Relaxed structures from a DFT study of Hf(MeCp)2Me(OMe) adsorbed on amorphous SiO2 with 4.1 F per nm²

They can include metastable forms and reference structures, such as a clean host or a free molecule. Learned potentials proposed many of the starting structures, and made any amorphous part.

A slab (C14F6H26HfO55Si29), relaxed in r2SCAN+rVV10 with the first 34 atoms held:
131
Lattice="12.0481 0 0 -0.1842 12.0409 0 0 0 34" pbc="T T F"
H 6.495 8.504 5
H 1.397 2.37 5.221
H 5.891 4.253 5.189
H 11.44 11.547 5.236
O 0.269 11.591 5.618
O 0.771 2.226 5.933
O 8.161 3.645 6.092
H 10.633 4.226 6.212
Si 6.606 3.958 6.436
Si 6.571 8.685 6.449
Si 0.771 0.764 6.654
O 7.192 10.182 6.744
H 2.94 4.14 6.884
Si 9.444 3.98 7.027
O 5.941 2.668 7.147
O 7.549 7.546 7.092
O 5.076 8.57 7.086
O 2.237 0.405 7.21
O 6.488 5.182 7.481
O 9.145 0.083 7.704
O 11.695 0.874 7.784
O 9.067 5.368 7.81
O 3.884 10.753 7.875
O 9.703 2.679 7.951
Si 7.654 6.183 7.968
Si 7.948 10.878 8
Si 3.326 0.06 8.346
Si 10.2 1.178 8.301
Si 4.285 9.267 8.312
O 8.806 9.659 8.647
O 2.967 8.441 8.835
O 6.863 11.426 9.101
O 5.329 9.28 9.562
O 2.308 11.819 9.685
Si 2.983 4.288 8.34
O 2.984 5.885 8.477
O 4.475 1.159 8.661
Si 5.354 2.519 8.655
O 4.354 3.733 8.991
O 1.766 3.603 9.177
O 7.325 6.465 9.521
Si 2.847 7.024 9.582
O 6.56 2.652 9.738
O 10.319 1.055 9.899
Si 9.203 9.514 10.225
O 1.412 6.798 10.315
O 10.674 10.069 10.507
O 4.14 7.03 10.577
O 11.746 3.157 10.682
Si 1.305 3.291 10.707
O 9.026 7.993 10.739
Si 7.097 11.504 10.706
O 9.076 3.149 10.788
Si 7.688 7.106 10.948
Si 4.984 8.391 10.915
Si 10.44 2.246 11.006
Si 7.608 2.477 10.958
Si 2.035 0.3 11.137
O 7.89 0.893 11.087
O 8.163 10.379 11.101
O 2.05 1.934 11.238
O 0.341 11.873 11.363
O 6.422 7.96 11.518
O 1.69 4.573 11.668
O 5.836 11.321 11.714
Si 1.179 6.118 11.773
Si 11.434 10.66 11.812
O 4.009 9.235 11.884
O 8.015 5.955 12.031
O 2.789 11.609 12.241
O 0.322 9.397 12.253
O 7.024 2.917 12.406
O 11.711 6.122 12.394
O 10.603 1.647 12.462
O 1.93 7.182 12.762
O 10.441 11.233 12.945
Si 3.394 10.28 12.952
Si 1.162 8.523 13.317
Si 5.899 11.437 13.348
Si 8.508 5.772 13.538
Si 10.186 0.612 13.723
F 9.11 4.321 13.706
O 6.099 0.922 13.833
Si 7.275 2.035 13.756
H 0.515 2.551 13.783
O 8.663 1.261 13.886
Si 11.284 6.602 13.9
O 9.689 6.8 13.939
O 2.302 9.514 13.883
O 4.579 10.742 13.94
F 7.162 10.666 13.876
H 1.661 0.461 14.33
O 0.045 7.934 14.352
H 11.105 3.305 14.465
F 7.321 5.946 14.537
C 11.885 2.57 14.635
O 11.298 1.277 14.837
F 11.678 5.477 14.936
F 7.049 3.022 14.961
F 9.664 11.647 15.137
H 3.14 0.14 15.231
C 2.164 0.63 15.282
H 2.348 1.698 15.394
H 0.392 2.829 15.533
H 0.565 10.114 15.671
H 9.225 2.836 15.975
H 7.432 0.335 16.219
C 1.398 0.068 16.427
C 0.631 10.817 16.485
Hf 10.915 0.303 16.931
C 9.473 2.374 16.917
H 9.857 9.672 16.881
H 6.637 1.66 17.068
C 7.37 0.859 17.175
H 8.462 10.673 17.236
H 11.401 3.363 17.449
C 9.51 10.509 17.495
C 8.693 1.411 17.592
C 1.24 0.656 17.698
C 10.638 2.637 17.682
C 0.21 10.576 17.813
H 7 0.151 17.916
H 1.58 1.644 17.976
H 11.815 9.667 18.179
H 9.551 10.195 18.541
C 0.45 11.742 18.562
C 9.389 1.077 18.784
C 10.567 1.847 18.854
H 9.053 0.356 19.513
H 0.237 11.871 19.611
H 11.285 1.843 19.657

A slab (C14F6H26HfO55Si29), relaxed in r2SCAN+rVV10 with the first 34 atoms held:
131
Lattice="12.0481 0 0 -0.1842 12.0409 0 0 0 34" pbc="T T F"
H 6.495 8.504 5
H 1.397 2.37 5.221
H 5.891 4.253 5.189
H 11.44 11.547 5.236
O 0.269 11.591 5.618
O 0.771 2.226 5.933
O 8.161 3.645 6.092
H 10.633 4.226 6.212
Si 6.606 3.958 6.436
Si 6.571 8.685 6.449
Si 0.771 0.764 6.654
O 7.192 10.182 6.744
H 2.94 4.14 6.884
Si 9.444 3.98 7.027
O 5.941 2.668 7.147
O 7.549 7.546 7.092
O 5.076 8.57 7.086
O 2.237 0.405 7.21
O 6.488 5.182 7.481
O 9.145 0.083 7.704
O 11.695 0.874 7.784
O 9.067 5.368 7.81
O 3.884 10.753 7.875
O 9.703 2.679 7.951
Si 7.654 6.183 7.968
Si 7.948 10.878 8
Si 3.326 0.06 8.346
Si 10.2 1.178 8.301
Si 4.285 9.267 8.312
O 8.806 9.659 8.647
O 2.967 8.441 8.835
O 6.863 11.426 9.101
O 5.329 9.28 9.562
O 2.308 11.819 9.685
Si 2.99 4.289 8.336
O 3.002 5.886 8.473
O 4.475 1.159 8.659
Si 5.357 2.516 8.663
O 4.359 3.733 8.99
O 1.77 3.605 9.164
O 7.312 6.464 9.519
Si 2.847 7.024 9.576
O 6.527 2.633 9.792
O 10.315 1.058 9.893
Si 9.178 9.503 10.231
O 1.403 6.801 10.287
O 10.644 10.061 10.531
O 11.729 3.182 10.633
O 4.125 7.038 10.589
O 9.05 3.162 10.746
Si 1.289 3.297 10.688
O 9.008 7.982 10.745
Si 7.084 11.503 10.708
Si 4.972 8.399 10.921
Si 10.423 2.276 10.969
Si 7.609 2.455 10.988
Si 7.669 7.095 10.951
Si 2.011 0.304 11.127
O 7.912 0.874 11.093
O 8.125 10.355 11.107
O 2.022 1.936 11.223
O 0.317 11.87 11.321
O 6.406 7.953 11.524
O 1.675 4.578 11.649
Si 1.16 6.121 11.742
O 5.808 11.358 11.707
Si 11.424 10.666 11.813
O 4.002 9.253 11.89
O 7.99 5.936 12.026
O 11.68 6.139 12.329
O 0.295 9.403 12.281
O 2.729 11.604 12.256
O 10.559 1.689 12.421
O 7.111 2.85 12.486
O 1.905 7.177 12.744
Si 3.356 10.282 12.962
O 10.475 11.285 12.96
Si 1.134 8.505 13.328
Si 5.873 11.412 13.345
Si 8.519 5.704 13.514
F 9.17 4.27 13.62
Si 10.327 0.69 13.744
Si 7.386 1.961 13.833
F 7.079 10.513 13.812
O 6.202 0.859 13.907
Si 11.276 6.547 13.861
O 9.68 6.747 13.937
O 2.28 9.489 13.894
O 4.527 10.781 13.943
O 8.761 1.159 14.006
H 1.412 2.89 14.082
H 1.579 0.02 14.376
H 3.142 2.809 14.4
O 0.024 7.877 14.351
F 11.492 1.629 14.525
F 7.344 5.816 14.537
H 9.204 10.263 14.658
F 11.694 5.363 14.818
C 2.159 2.864 14.876
F 7.19 2.93 15.056
O 10.268 11.897 15.335
C 1.744 0.347 15.391
H 2.109 3.808 15.42
H 10.045 3.385 15.608
C 9.441 10.757 15.595
C 1.966 1.696 15.787
H 8.515 11.075 16.081
H 9.973 10.067 16.242
H 1.409 10.502 16.548
C 1.561 11.569 16.533
C 10.315 3.049 16.596
Hf 11.757 0.994 16.717
H 0.227 4.037 16.916
H 8.627 1.71 17.144
C 2.105 1.685 17.194
C 11.506 3.374 17.276
C 9.579 2.152 17.4
C 1.946 0.363 17.661
H 11.471 10.365 17.715
H 2.291 2.557 17.804
C 11.064 11.309 18.09
H 9.992 11.165 18.243
C 11.488 2.687 18.521
C 10.279 1.958 18.616
H 1.984 0.039 18.689
H 11.506 11.457 19.081
H 0.192 2.748 19.295
H 9.054 0.481 19.58
C 9.753 1.277 19.832
H 10.549 0.85 20.442
H 9.217 2.005 20.447

A slab (C14F6H26HfO55Si29), relaxed in r2SCAN+rVV10 with the first 34 atoms held:
131
Lattice="12.0481 0 0 -0.1842 12.0409 0 0 0 34" pbc="T T F"
H 6.495 8.504 5
H 1.397 2.37 5.221
H 5.891 4.253 5.189
H 11.44 11.547 5.236
O 0.269 11.591 5.618
O 0.771 2.226 5.933
O 8.161 3.645 6.092
H 10.633 4.226 6.212
Si 6.606 3.958 6.436
Si 6.571 8.685 6.449
Si 0.771 0.764 6.654
O 7.192 10.182 6.744
H 2.94 4.14 6.884
Si 9.444 3.98 7.027
O 5.941 2.668 7.147
O 7.549 7.546 7.092
O 5.076 8.57 7.086
O 2.237 0.405 7.21
O 6.488 5.182 7.481
O 9.145 0.083 7.704
O 11.695 0.874 7.784
O 9.067 5.368 7.81
O 3.884 10.753 7.875
O 9.703 2.679 7.951
Si 7.654 6.183 7.968
Si 7.948 10.878 8
Si 3.326 0.06 8.346
Si 10.2 1.178 8.301
Si 4.285 9.267 8.312
O 8.806 9.659 8.647
O 2.967 8.441 8.835
O 6.863 11.426 9.101
O 5.329 9.28 9.562
O 2.308 11.819 9.685
Si 3.015 4.296 8.328
O 3.027 5.892 8.457
O 4.472 1.161 8.659
Si 5.359 2.514 8.66
O 4.382 3.744 8.991
O 1.804 3.591 9.143
O 7.3 6.462 9.514
Si 2.855 7.019 9.569
O 6.54 2.622 9.777
O 10.341 1.097 9.903
Si 9.181 9.481 10.224
O 1.41 6.783 10.264
O 11.737 3.272 10.545
O 10.659 10.021 10.512
O 4.132 7.034 10.583
Si 1.306 3.31 10.662
O 9.003 7.963 10.735
Si 7.098 11.495 10.71
O 9.045 3.184 10.759
Si 10.457 2.367 10.912
Si 4.971 8.397 10.922
Si 7.61 2.446 10.976
Si 7.66 7.083 10.951
Si 1.999 0.285 11.135
O 7.951 0.871 11.06
O 8.142 10.349 11.1
O 1.966 1.919 11.208
O 0.31 11.819 11.351
O 6.405 7.951 11.525
O 1.707 4.574 11.625
Si 1.182 6.115 11.729
O 5.845 11.358 11.732
Si 11.407 10.614 11.816
O 4.002 9.255 11.884
O 7.978 5.912 12.01
O 11.705 6.116 12.302
O 2.736 11.598 12.255
O 10.718 1.84 12.406
O 0.228 9.367 12.363
O 7.083 2.818 12.467
O 1.926 7.191 12.706
O 10.357 11.269 12.883
Si 3.349 10.271 12.968
H 3.901 3.769 13.248
H 3.963 5.537 13.172
Si 1.133 8.467 13.366
Si 5.886 11.386 13.375
Si 10.256 0.723 13.466
Si 8.538 5.685 13.49
F 9.157 4.238 13.584
O 8.727 1.07 13.846
Si 7.359 1.928 13.808
C 4.109 4.674 13.835
Si 11.295 6.474 13.848
O 6.172 0.845 13.932
O 9.703 6.724 13.887
O 2.271 9.483 13.893
F 7.11 10.528 13.863
O 4.533 10.751 13.946
H 1.852 2.556 14.115
H 5.166 4.653 14.125
O 0.063 7.774 14.377
H 3.348 1.706 14.529
F 7.372 5.815 14.522
H 1.791 0.892 14.711
F 11.631 5.22 14.731
F 11.117 0.879 14.768
C 2.305 1.853 14.817
H 4.882 7.017 14.825
O 3.271 4.754 14.944
F 7.271 2.882 15.048
C 4.957 7.467 15.816
H 5.901 8.019 15.854
H 4.147 8.19 15.923
C 2.189 2.346 16.219
H 0.224 3.37 16.226
H 6.138 4.746 16.152
H 1.706 7.144 16.707
C 1.102 3.054 16.768
H 0.486 5.871 16.817
Hf 3.073 4.661 16.885
C 5.527 5.17 16.931
C 4.895 6.44 16.902
H 4.103 1.686 17.142
C 3.152 2.189 17.248
C 1.452 6.2 17.203
C 1.361 3.287 18.145
C 4.185 6.576 18.116
C 5.215 4.541 18.157
H 1.307 6.437 18.263
C 2.618 2.737 18.447
H 3.585 7.428 18.392
H 5.556 3.565 18.469
H 0.712 3.811 18.829
C 4.375 5.408 18.892
H 3.107 2.752 19.408
H 3.953 5.219 19.867

A slab (C14F6H26HfO55Si29), relaxed in r2SCAN+rVV10 with the first 34 atoms held:
131
Lattice="12.0481 0 0 -0.1842 12.0409 0 0 0 34" pbc="T T F"
H 6.495 8.504 5
H 1.397 2.37 5.221
H 5.891 4.253 5.189
H 11.44 11.547 5.236
O 0.269 11.591 5.618
O 0.771 2.226 5.933
O 8.161 3.645 6.092
H 10.633 4.226 6.212
Si 6.606 3.958 6.436
Si 6.571 8.685 6.449
Si 0.771 0.764 6.654
O 7.192 10.182 6.744
H 2.94 4.14 6.884
Si 9.444 3.98 7.027
O 5.941 2.668 7.147
O 7.549 7.546 7.092
O 5.076 8.57 7.086
O 2.237 0.405 7.21
O 6.488 5.182 7.481
O 9.145 0.083 7.704
O 11.695 0.874 7.784
O 9.067 5.368 7.81
O 3.884 10.753 7.875
O 9.703 2.679 7.951
Si 7.654 6.183 7.968
Si 7.948 10.878 8
Si 3.326 0.06 8.346
Si 10.2 1.178 8.301
Si 4.285 9.267 8.312
O 8.806 9.659 8.647
O 2.967 8.441 8.835
O 6.863 11.426 9.101
O 5.329 9.28 9.562
O 2.308 11.819 9.685
Si 3.008 4.296 8.329
O 3.006 5.891 8.469
O 4.472 1.163 8.658
Si 5.357 2.517 8.66
O 4.377 3.746 8.988
O 1.794 3.591 9.138
O 7.309 6.455 9.52
Si 2.847 7.025 9.577
O 6.537 2.629 9.78
O 10.347 1.098 9.902
Si 9.187 9.479 10.22
O 1.401 6.806 10.284
O 10.673 10.007 10.491
O 11.737 3.283 10.56
O 4.128 7.036 10.586
Si 1.308 3.311 10.663
O 9.005 7.964 10.739
Si 7.103 11.495 10.709
O 9.05 3.185 10.752
Si 10.46 2.368 10.912
Si 4.97 8.399 10.923
Si 7.613 2.45 10.973
Si 7.662 7.083 10.957
Si 2.004 0.289 11.136
O 7.95 0.874 11.055
O 8.157 10.356 11.097
O 1.963 1.919 11.191
O 0.319 11.809 11.352
O 6.405 7.953 11.522
O 1.72 4.583 11.614
Si 1.187 6.118 11.742
O 5.851 11.347 11.73
Si 11.418 10.598 11.796
O 4.002 9.257 11.886
O 7.981 5.929 12.036
O 0.234 9.347 12.346
O 2.745 11.605 12.253
O 10.716 1.825 12.402
O 11.722 6.093 12.355
O 7.109 2.825 12.471
O 1.933 7.183 12.73
O 10.354 11.24 12.857
Si 3.357 10.282 12.966
H 3.605 4.834 13.271
Si 10.254 0.691 13.441
Si 1.145 8.476 13.366
Si 5.893 11.39 13.372
Si 8.557 5.681 13.508
H 4.817 6.089 13.534
F 9.212 4.247 13.564
H 5.272 4.39 13.637
O 8.732 1.038 13.834
Si 7.376 1.92 13.805
O 6.178 0.853 13.911
H 3.377 2.662 13.865
C 4.478 5.102 13.865
Si 11.307 6.49 13.889
O 9.715 6.728 13.917
O 2.274 9.497 13.891
F 7.115 10.533 13.867
O 4.542 10.753 13.947
H 1.725 3.212 14.175
O 0.08 7.798 14.397
H 2.185 1.546 14.531
C 2.536 2.584 14.564
F 7.412 5.769 14.565
F 11.121 0.817 14.746
F 11.67 5.293 14.845
F 7.339 2.873 15.045
C 4.163 5.127 15.324
H 2.048 5.838 15.36
C 2.938 5.565 15.906
H 1.063 11.775 15.92
H 0.22 2.153 16.162
H 6.045 4.453 16.277
C 5.047 4.842 16.383
H 2.764 11.729 16.391
H 5.219 12.037 16.445
O 4.719 1.914 16.681
Hf 3.212 3.119 16.656
C 1.746 11.875 16.763
C 0.883 2.201 17.009
C 5.511 0.861 17.111
H 6.569 1.151 17.126
C 3.084 5.572 17.305
C 1.762 1.167 17.421
H 1.536 11.063 17.463
C 4.381 5.09 17.609
H 0.497 4.233 17.815
C 1.037 3.301 17.878
H 2.331 5.859 18.022
H 5.237 0.535 18.123
C 2.459 1.644 18.556
H 4.801 4.967 18.596
C 2.026 2.961 18.835
H 3.221 1.103 19.098
H 2.374 3.587 19.643

The free adsorbate (C14H20HfO), relaxed in r2SCAN+rVV10:
36
C14H20HfO
Hf 0.034 -0.116 0.032
C 2.253 -0.284 1.18
C 2.492 -0.804 -0.117
C 3.371 -0.207 -1.163
C 1.729 -1.982 -0.238
C 1.06 -2.221 0.992
C 1.397 -1.181 1.875
H 2.7 0.614 1.583
H 2.951 -0.357 -2.157
H 4.363 -0.666 -1.139
H 3.498 0.866 -1.009
H 1.653 -2.589 -1.128
H 0.398 -3.047 1.2
H 1.048 -1.066 2.889
C -1.776 1.661 0.063
C -2.216 0.698 1.002
C -3.512 -0.038 0.977
C -1.262 0.67 2.048
C -0.264 1.639 1.774
C -0.583 2.251 0.544
H -2.27 1.895 -0.869
H -3.45 -0.979 1.523
H -3.833 -0.259 -0.04
H -4.29 0.569 1.448
H -1.317 0.041 2.925
H 0.59 1.864 2.394
H 0.001 3.007 0.041
C -1.422 -1.673 -0.689
H -2.194 -1.201 -1.308
H -0.899 -2.396 -1.322
H -1.938 -2.244 0.089
C 0.332 1.54 -2.707
O 0.486 0.574 -1.72
H 1.305 1.948 -3.005
H -0.299 2.374 -2.371
H -0.136 1.103 -3.597
